Relaxed structures: In0.125Al0.5625Ga0.3125N/In0.1875Ga0.8125N on ZnO(0001)

Each layer is strained to the substrate's lattice, and an alloy is one quasirandom cell.

Bulk In0.125Al0.5625Ga0.3125N, strained in its (0001) plane (In0.125Al0.5625Ga0.3125N), relaxed in r2SCAN+rVV10:
{"group": "Cm", "cell": {"a": 11.182, "b": 6.456, "c": 10.195, "beta": 90.0}, "sites": [["Al", "2a", 0.1647, 0.5, 0.878], ["Al", "2a", 0.1677, 0, 0.8759], ["Al", "2a", 0.3336, 0, 0.1263], ["Al", "4b", 0.0815, 0.2493, 0.6333], ["Al", "4b", 0.4172, 0.2458, 0.8797], ["Al", "4b", 0.4179, 0.2499, 0.3738], ["Ga", "2a", 0.1647, 0, 0.3802], ["Ga", "2a", 0.3347, 0, 0.6278], ["Ga", "2a", 0.336, 0.5, 0.122], ["Ga", "4b", 0.0832, 0.2465, 0.1206], ["In", "2a", 0.1634, 0.5, 0.3755], ["In", "2a", 0.3353, 0.5, 0.6306], ["N", "2a", 0.1538, 0.5, 0.6908], ["N", "2a", 0.1643, 0, 0.6886], ["N", "2a", 0.1668, 0.5, 0.1673], ["N", "2a", 0.1702, 0, 0.1854], ["N", "2a", 0.3324, 0, 0.9389], ["N", "2a", 0.3343, 0.5, 0.9272], ["N", "2a", 0.3372, 0, 0.4326], ["N", "2a", 0.3464, 0.5, 0.4216], ["N", "4b", 0.0734, 0.2351, 0.4466], ["N", "4b", 0.0835, 0.2472, 0.9294], ["N", "4b", 0.4164, 0.2434, 0.1856], ["N", "4b", 0.4242, 0.233, 0.6965]]}

A superlattice of the two layers (15 Al, 24 Ga, 9 In and 48 N atoms), relaxed in r2SCAN:
96
Lattice="6.456 0 0 -3.228 5.5911 0 0 0 31.2232" pbc="T T T"
N 0.009 3.749 0.643
N 1.622 0.919 0.723
N 4.835 0.908 0.68
N 3.219 3.733 0.801
Al -0.019 1.878 1.194
Al 3.252 1.863 1.274
Al -1.601 4.636 1.259
Al 1.603 4.66 1.289
N -0.131 1.913 3.066
N -1.626 4.529 3.113
N 3.355 1.928 3.166
N 1.635 4.678 3.184
Al 4.866 0.939 3.75
Al 3.245 3.741 3.74
In 1.587 0.928 3.777
Ga -0.011 3.715 3.797
N 4.993 0.907 5.64
N 3.277 3.866 5.636
N -0.035 3.702 5.777
N 1.489 0.861 5.894
Ga 1.635 4.67 6.318
Al -0.009 1.859 6.39
In 3.264 1.882 6.364
Al -1.624 4.652 6.38
N -0.018 1.906 8.295
N -1.587 4.626 8.288
N 1.579 4.642 8.291
N 3.227 1.864 8.477
Ga 1.588 0.919 8.946
Al -0.003 3.729 8.901
Ga 3.22 3.751 8.949
Ga 4.856 0.916 8.957
N 0.005 3.737 10.803
N 1.601 0.931 10.921
N 4.848 0.92 10.898
N 3.217 3.748 10.883
Al -0.022 1.89 11.417
Al 3.245 1.886 11.418
Al -1.613 4.635 11.41
Al 1.608 4.655 11.439
N -0.135 1.923 13.283
N 3.349 1.954 13.306
N -1.647 4.523 13.271
N 1.645 4.672 13.332
In 1.606 0.929 13.925
Al 4.839 0.936 13.895
Al 3.236 3.742 13.938
Ga -0.011 3.743 13.952
N 4.848 0.831 15.764
N -0.006 3.83 15.907
N 3.23 3.841 15.866
N 1.598 0.837 16.017
Ga 1.605 4.685 16.546
In 3.262 1.871 16.642
Ga -1.608 4.658 16.616
In -0.044 1.875 16.693
N 1.517 4.725 18.545
N -1.52 4.699 18.59
N 3.238 1.755 18.766
N -0.006 1.858 18.835
Ga 0.006 3.757 19.316
In 3.214 3.76 19.343
Ga 1.627 0.901 19.352
Ga 4.832 0.901 19.38
N 1.62 0.91 21.326
N 4.842 0.907 21.343
N 0.007 3.735 21.294
N 3.228 3.721 21.464
Ga 0.005 1.863 21.924
Ga 3.228 1.842 21.978
Ga 1.603 4.648 21.99
Ga -1.597 4.65 21.976
N 0.003 1.871 23.895
N 3.23 1.86 23.94
N -1.604 4.645 23.917
N 1.608 4.644 23.927
Ga 1.607 0.914 24.51
Ga 4.854 0.916 24.51
Ga 0 3.729 24.549
Ga 3.232 3.738 24.545
N 1.599 0.823 26.426
N 4.86 0.827 26.426
N -0.001 3.816 26.498
N 3.231 3.833 26.521
In 3.228 1.842 27.202
Ga -1.597 4.674 27.164
Ga 1.598 4.673 27.153
In 0.003 1.857 27.263
N -1.516 4.727 29.147
N 1.512 4.725 29.127
N 3.225 1.755 29.331
N 0.002 1.859 29.411
Ga 4.826 0.902 29.939
Ga 0.004 3.766 29.888
In 3.22 3.765 29.891
Ga 1.629 0.908 29.961

A superlattice of the two layers (13 Al, 27 Ga, 8 In and 48 N atoms), relaxed in r2SCAN:
96
Lattice="6.456 0 0 -3.228 5.5911 0 0 0 31.2232" pbc="T T T"
N -0.132 1.913 0.545
N -1.628 4.529 0.589
N 3.357 1.93 0.652
N 1.635 4.679 0.671
In 1.588 0.929 1.246
Al 4.866 0.939 1.226
Al 3.245 3.743 1.216
Ga -0.012 3.716 1.269
N 4.995 0.909 3.118
N 3.28 3.868 3.111
N -0.033 3.704 3.254
N 1.491 0.862 3.37
In 3.265 1.884 3.843
Ga 1.638 4.672 3.797
Al -0.006 1.86 3.868
Al -1.622 4.654 3.859
N -0.014 1.906 5.777
N -1.585 4.626 5.77
N 1.583 4.642 5.772
N 3.23 1.866 5.958
Ga 1.593 0.919 6.428
Ga 4.857 0.916 6.441
Al 0.001 3.73 6.382
Ga 3.222 3.751 6.439
N 0.012 3.738 8.284
N 1.609 0.93 8.403
N 4.851 0.918 8.382
N 3.22 3.746 8.38
Al -0.016 1.889 8.889
Al 3.251 1.88 8.912
Al -1.603 4.635 8.897
Al 1.608 4.657 8.935
N -0.128 1.922 10.745
N 3.355 1.943 10.809
N -1.632 4.526 10.758
N 1.64 4.676 10.836
In 1.595 0.93 11.421
Al 4.865 0.946 11.398
Al 3.246 3.745 11.415
Ga -0.011 3.72 11.457
N 4.991 0.914 13.288
N 3.276 3.865 13.317
N -0.035 3.701 13.435
N 1.484 0.87 13.536
In 3.262 1.868 14.035
Al -1.61 4.667 14.03
Ga 1.621 4.685 13.972
Al -0.012 1.857 14.054
N -1.525 4.701 15.916
N 1.517 4.723 15.931
N -0.018 1.861 15.98
N 3.229 1.755 16.142
Ga -0.005 3.734 16.617
Ga 1.596 0.909 16.654
Ga 4.849 0.917 16.689
In 3.222 3.761 16.697
N 1.601 0.913 18.638
N 0 3.721 18.604
N 4.85 0.913 18.658
N 3.226 3.722 18.808
Ga 3.223 1.837 19.292
Ga 0.001 1.863 19.267
Ga 1.594 4.649 19.304
Ga -1.597 4.651 19.298
N -0.001 1.87 21.233
N -1.604 4.646 21.242
N 1.601 4.645 21.247
N 3.225 1.856 21.26
Ga 1.606 0.912 21.842
Ga 4.846 0.914 21.84
Ga -0.003 3.73 21.882
Ga 3.227 3.737 21.866
N 1.599 0.822 23.76
N 4.854 0.825 23.758
N -0.004 3.815 23.833
N 3.228 3.833 23.848
In 3.225 1.844 24.54
Ga -1.601 4.673 24.5
Ga 1.597 4.672 24.49
In 0 1.854 24.593
N -1.52 4.726 26.487
N 1.513 4.725 26.469
N 3.223 1.757 26.669
N 0 1.859 26.743
Ga 0.002 3.764 27.22
In 3.219 3.765 27.244
Ga 1.627 0.91 27.298
Ga 4.825 0.905 27.275
N 4.834 0.909 29.237
N 0.008 3.749 29.197
N 1.62 0.921 29.28
N 3.215 3.733 29.371
Ga -0.02 1.881 29.823
Ga 3.249 1.86 29.907
Ga -1.598 4.638 29.888
Ga 1.595 4.663 29.926
